Relaxed structures: Pm-3m TmIn3(110) on P4/nmm CaHBr(001)

3 cells of TmIn3(110) on 6 of CaHBr(001), with [1-11] along [100]; the film is strained by +3.3% and −2.6% in the plane and +0.0% along its normal. The learned potential PET-MAD placed the film on the substrate, for up to three pairs of terminations. DFT then relaxed up to 6 Å on each side of the interface, with the rest of the substrate held and the rest of the film rigid, and the same atoms of each slab alone.

The interface (36 Br, 36 Ca, 36 H, 36 In and 12 Tm atoms), relaxed in r2SCAN+rVV10:
156
Lattice="7.681 0 0 0 11.5215 0 0 0 50.4" pbc="T T F"
Br 1.919 0.004 7.542
Br 5.759 0.004 7.542
Br 1.919 3.845 7.542
Br 5.759 3.845 7.542
Br 1.919 7.685 7.542
Br 5.759 7.685 7.542
Ca 3.839 1.923 8.899
Ca 7.68 1.923 8.899
Ca 3.839 5.763 8.899
Ca 7.68 5.763 8.899
Ca 3.839 9.604 8.899
Ca 7.68 9.604 8.899
H -0.001 0.002 10.186
H 3.84 0.002 10.186
H 1.914 1.922 10.185
H 5.754 1.922 10.185
H -0.001 3.843 10.186
H 3.84 3.843 10.186
H 1.914 5.762 10.185
H 5.754 5.762 10.185
H -0.001 7.683 10.186
H 3.84 7.683 10.186
H 1.914 9.603 10.185
H 5.754 9.603 10.185
Ca 1.914 0.002 11.48
Ca 5.755 0.002 11.48
Ca 1.914 3.843 11.48
Ca 5.755 3.843 11.48
Ca 1.914 7.683 11.48
Ca 5.755 7.683 11.48
Br 0 1.92 12.78
Br 3.841 1.92 12.78
Br 0 5.761 12.78
Br 3.841 5.761 12.78
Br 0 9.601 12.78
Br 3.841 9.601 12.78
Br 1.92 0 15.451
Br 5.761 0 15.451
Br 1.92 3.841 15.451
Br 5.761 3.841 15.451
Br 1.92 7.681 15.451
Br 5.761 7.681 15.451
Ca 0 1.92 16.763
Ca 3.841 1.92 16.763
Ca 0 5.761 16.763
Ca 3.841 5.761 16.763
Ca 0 9.601 16.763
Ca 3.841 9.601 16.763
H 0 0 18.055
H 3.841 0 18.055
H 1.92 1.92 18.055
H 5.761 1.92 18.055
H 0 3.841 18.055
H 3.841 3.841 18.055
H 1.92 5.761 18.055
H 5.761 5.761 18.055
H 0 7.681 18.055
H 3.841 7.681 18.055
H 1.92 9.601 18.055
H 5.761 9.601 18.055
Ca 1.92 0 19.348
Ca 5.761 0 19.348
Ca 1.92 3.841 19.348
Ca 5.761 3.841 19.348
Ca 1.92 7.681 19.348
Ca 5.761 7.681 19.348
Br 0 1.92 20.66
Br 3.841 1.92 20.66
Br 0 5.761 20.66
Br 3.841 5.761 20.66
Br 0 9.601 20.66
Br 3.841 9.601 20.66
Br 1.92 0 23.331
Br 5.761 0 23.331
Br 1.92 3.841 23.331
Br 5.761 3.841 23.331
Br 1.92 7.681 23.331
Br 5.761 7.681 23.331
Ca 7.676 1.925 24.61
Ca 0.001 5.754 24.617
Ca 3.844 9.6 24.604
Ca 3.828 1.91 24.663
Ca 3.857 5.773 24.656
Ca 0.003 9.602 24.67
H 7.68 0.036 25.936
H 5.77 1.928 25.917
H 3.845 3.847 25.915
H 1.916 5.757 25.905
H 0.003 7.647 25.936
H 3.866 7.716 25.93
H 1.951 9.61 25.933
H 5.742 9.591 25.932
H 3.822 11.482 25.928
H 1.872 1.912 25.952
H 7.675 3.836 25.957
H 5.804 5.766 25.971
Ca 1.942 3.837 27.188
Ca 5.735 3.844 27.229
Ca 1.932 7.684 27.16
Ca 5.752 11.519 27.161
Ca 5.796 7.686 27.277
Ca 1.899 11.517 27.273
Br 3.808 1.872 28.435
Br 0.015 9.608 28.446
Br 3.842 5.827 28.462
Br 7.531 1.968 28.648
Br 0.171 5.69 28.644
Br 3.869 9.595 28.609
In 4.06 3.838 31.447
In 6.52 7.699 31.43
In 1.521 11.514 31.413
Tm 1.426 5.737 31.547
Tm 4.02 9.596 31.545
Tm 6.649 1.953 31.553
In 4.04 0.988 32.94
In 1.532 2.859 32.949
In 1.421 8.652 32.896
In 6.631 10.552 32.901
In 6.556 4.831 32.973
In 4.025 6.687 32.956
In 6.601 1.918 34.674
In 1.473 5.764 34.669
Tm 6.59 7.688 34.739
In 4.034 9.603 34.674
Tm 1.479 11.518 34.729
Tm 4.038 3.839 34.768
In 4.061 0.941 36.232
In 1.454 2.896 36.241
In 6.622 4.787 36.242
In 4.008 6.742 36.236
In 1.492 8.628 36.229
In 6.58 10.577 36.228
In 1.476 0.001 37.882
Tm 6.597 1.921 37.882
In 4.037 3.841 37.882
Tm 1.476 5.762 37.882
In 6.597 7.682 37.882
Tm 4.037 9.602 37.882
In 4.07 0.949 39.541
In 1.437 2.9 39.55
In 6.63 4.79 39.541
In 3.997 6.74 39.55
In 1.51 8.63 39.541
In 6.558 10.581 39.55
Tm 1.476 0 41.075
Tm 4.037 3.84 41.075
Tm 6.597 7.681 41.075
In 6.595 1.919 41.377
In 1.475 5.759 41.377
In 4.035 9.6 41.377
In 4.086 0.929 42.763
In 1.43 2.912 42.761
In 6.647 4.77 42.763
In 3.99 6.753 42.761
In 1.526 8.61 42.763
In 6.551 10.593 42.761

The strained slab of Pm-3m TmIn3(110) alone (36 In and 12 Tm atoms), relaxed in r2SCAN+rVV10:
48
Lattice="7.681 0 0 0 11.5215 0 0 0 25.6" pbc="T T F"
In 1.486 0.004 7.069
In 4.046 3.844 7.069
In 6.607 7.685 7.069
Tm 6.607 1.924 7.373
Tm 1.486 5.765 7.373
Tm 4.047 9.605 7.373
In 3.999 0.991 8.689
In 1.534 2.857 8.69
In 6.559 4.832 8.689
In 4.094 6.698 8.69
In 1.439 8.672 8.689
In 6.654 10.538 8.69
In 6.608 1.923 10.446
In 1.487 5.764 10.446
In 4.048 9.604 10.446
Tm 1.487 0.003 10.485
Tm 4.047 3.844 10.485
Tm 6.608 7.684 10.485
In 4.069 0.949 11.985
In 1.466 2.898 11.986
In 6.629 4.789 11.985
In 4.027 6.739 11.986
In 1.508 8.63 11.985
In 6.587 10.579 11.986
In 1.488 0.003 13.643
Tm 6.609 1.923 13.643
In 4.048 3.843 13.643
Tm 1.488 5.763 13.643
In 6.609 7.684 13.643
Tm 4.048 9.604 13.643
In 4.082 0.951 15.302
In 1.449 2.902 15.311
In 6.642 4.791 15.302
In 4.009 6.742 15.311
In 1.522 8.632 15.302
In 6.569 10.583 15.311
Tm 1.488 0.002 16.836
Tm 4.048 3.842 16.836
Tm 6.609 7.683 16.836
In 6.607 1.92 17.138
In 1.486 5.761 17.138
In 4.047 9.601 17.138
In 4.098 0.931 18.524
In 1.442 2.914 18.522
In 6.658 4.772 18.524
In 4.002 6.754 18.522
In 1.538 8.612 18.524
In 6.562 10.595 18.522

The interface (36 Br, 36 Ca, 36 H, 36 In and 12 Tm atoms), relaxed in r2SCAN+rVV10:
156
Lattice="7.681 0 0 0 11.5215 0 0 0 50.4" pbc="T T F"
Br 1.919 0.004 7.36
Br 5.759 0.004 7.36
Br 1.919 3.845 7.36
Br 5.759 3.845 7.36
Br 1.919 7.685 7.36
Br 5.759 7.685 7.36
Ca 3.839 1.923 8.717
Ca 7.68 1.923 8.717
Ca 3.839 5.763 8.717
Ca 7.68 5.763 8.717
Ca 3.839 9.604 8.717
Ca 7.68 9.604 8.717
H -0.001 0.002 10.004
H 3.84 0.002 10.004
H 1.914 1.922 10.003
H 5.754 1.922 10.003
H -0.001 3.843 10.004
H 3.84 3.843 10.004
H 1.914 5.762 10.003
H 5.754 5.762 10.003
H -0.001 7.683 10.004
H 3.84 7.683 10.004
H 1.914 9.603 10.003
H 5.754 9.603 10.003
Ca 1.914 0.002 11.297
Ca 5.755 0.002 11.297
Ca 1.914 3.843 11.297
Ca 5.755 3.843 11.297
Ca 1.914 7.683 11.297
Ca 5.755 7.683 11.297
Br 0 1.92 12.598
Br 3.841 1.92 12.598
Br 0 5.761 12.598
Br 3.841 5.761 12.598
Br 0 9.601 12.598
Br 3.841 9.601 12.598
Br 1.92 0 15.269
Br 5.761 0 15.269
Br 1.92 3.841 15.269
Br 5.761 3.841 15.269
Br 1.92 7.681 15.269
Br 5.761 7.681 15.269
Ca 0 1.92 16.58
Ca 3.841 1.92 16.58
Ca 0 5.761 16.58
Ca 3.841 5.761 16.58
Ca 0 9.601 16.58
Ca 3.841 9.601 16.58
H 0 0 17.873
H 3.841 0 17.873
H 1.92 1.92 17.873
H 5.761 1.92 17.873
H 0 3.841 17.873
H 3.841 3.841 17.873
H 1.92 5.761 17.873
H 5.761 5.761 17.873
H 0 7.681 17.873
H 3.841 7.681 17.873
H 1.92 9.601 17.873
H 5.761 9.601 17.873
Ca 1.92 0 19.166
Ca 5.761 0 19.166
Ca 1.92 3.841 19.166
Ca 5.761 3.841 19.166
Ca 1.92 7.681 19.166
Ca 5.761 7.681 19.166
Br 0 1.92 20.477
Br 3.841 1.92 20.477
Br 0 5.761 20.477
Br 3.841 5.761 20.477
Br 0 9.601 20.477
Br 3.841 9.601 20.477
Br 1.92 0 23.149
Br 5.761 0 23.149
Br 1.92 3.841 23.149
Br 5.761 3.841 23.149
Br 1.92 7.681 23.149
Br 5.761 7.681 23.149
Ca 0 1.918 24.44
Ca 3.84 1.919 24.449
Ca 0 5.761 24.447
Ca 3.839 5.758 24.444
Ca 0 9.599 24.448
Ca 3.841 9.601 24.444
H 1.914 1.917 25.725
H 5.765 1.918 25.724
H 3.839 3.841 25.725
H 7.68 3.837 25.727
H 1.921 5.759 25.73
H 5.759 5.759 25.728
H 0 7.679 25.731
H 3.84 7.679 25.73
H 1.923 9.598 25.729
H 5.759 9.598 25.729
H 0 11.52 25.727
H 3.84 11.517 25.726
Ca 1.918 -0.001 27.003
Ca 5.763 0 27.006
Ca 1.914 3.835 27.005
Ca 5.763 3.835 26.999
Ca 1.927 7.678 27.006
Ca 5.753 7.678 27.004
Br 3.84 1.92 28.294
Br 3.834 5.744 28.344
Br 0.001 5.765 28.323
Br 7.679 9.59 28.318
Br 7.677 1.914 28.36
Br 3.848 9.606 28.352
In 5.08 0.862 31.642
In 2.421 2.731 31.651
In 7.614 4.687 31.685
In 5.008 6.562 31.686
In 2.495 8.558 31.67
In 7.567 10.434 31.69
In 2.469 5.641 33.019
In 5.029 9.481 33.021
In 7.59 1.8 33.062
Tm 5.031 3.715 33.362
Tm 7.591 7.563 33.363
Tm 2.472 11.408 33.361
In 5.089 0.802 34.86
In 2.417 2.793 34.863
In 7.638 4.651 34.884
In 4.982 6.628 34.873
In 2.526 8.487 34.863
In 7.55 10.466 34.889
Tm 7.593 1.797 36.512
In 5.03 3.715 36.478
Tm 2.472 5.637 36.495
In 7.595 7.558 36.479
Tm 5.033 9.478 36.497
In 2.477 11.4 36.478
In 5.033 0.837 38.131
In 2.473 2.757 38.131
In 7.593 4.677 38.131
In 5.033 6.597 38.131
In 2.473 8.518 38.131
In 7.593 10.438 38.131
In 7.594 1.796 39.731
Tm 5.035 3.716 39.694
In 2.473 5.636 39.731
Tm 7.595 7.557 39.694
In 5.033 9.477 39.731
Tm 2.474 11.397 39.694
In 4.979 0.849 41.483
In 2.521 2.746 41.478
In 7.54 4.69 41.483
In 5.081 6.587 41.478
In 2.419 8.53 41.483
In 7.641 10.427 41.478
Tm 7.592 1.797 42.862
Tm 2.471 5.637 42.862
Tm 5.031 9.478 42.862
In 5.031 3.716 43.067
In 7.591 7.556 43.067
In 2.47 11.397 43.067

The strained slab of Pm-3m TmIn3(110) alone (36 In and 12 Tm atoms), relaxed in r2SCAN+rVV10:
48
Lattice="7.681 0 0 0 11.5215 0 0 0 25.6" pbc="T T F"
In 5.099 0.868 7.099
In 2.413 2.711 7.098
In 7.66 4.708 7.098
In 4.971 6.548 7.099
In 2.535 8.545 7.099
In 7.536 10.393 7.1
In 7.597 1.79 8.53
In 2.475 5.629 8.533
In 5.036 9.47 8.523
Tm 5.036 3.709 8.805
Tm 7.595 7.549 8.805
Tm 2.476 11.39 8.805
In 5.084 0.797 10.314
In 2.427 2.781 10.315
In 7.643 4.638 10.315
In 4.987 6.622 10.315
In 2.524 8.479 10.315
In 7.547 10.462 10.315
In 5.035 3.71 11.93
In 7.595 7.551 11.93
In 2.475 11.391 11.93
Tm 7.595 1.79 11.961
Tm 2.475 5.631 11.962
Tm 5.035 9.471 11.961
In 5.034 0.831 13.58
In 2.474 2.751 13.58
In 7.595 4.671 13.58
In 5.034 6.591 13.58
In 2.474 8.512 13.58
In 7.595 10.432 13.58
Tm 5.036 3.71 15.143
Tm 7.596 7.551 15.143
Tm 2.475 11.391 15.143
In 7.595 1.79 15.181
In 2.474 5.63 15.181
In 5.034 9.471 15.181
In 4.981 0.843 16.932
In 2.522 2.741 16.927
In 7.541 4.684 16.932
In 5.082 6.581 16.927
In 2.42 8.524 16.932
In 7.642 10.422 16.927
Tm 7.593 1.791 18.311
Tm 2.472 5.631 18.311
Tm 5.032 9.472 18.311
In 5.032 3.71 18.516
In 7.592 7.55 18.516
In 2.471 11.391 18.516
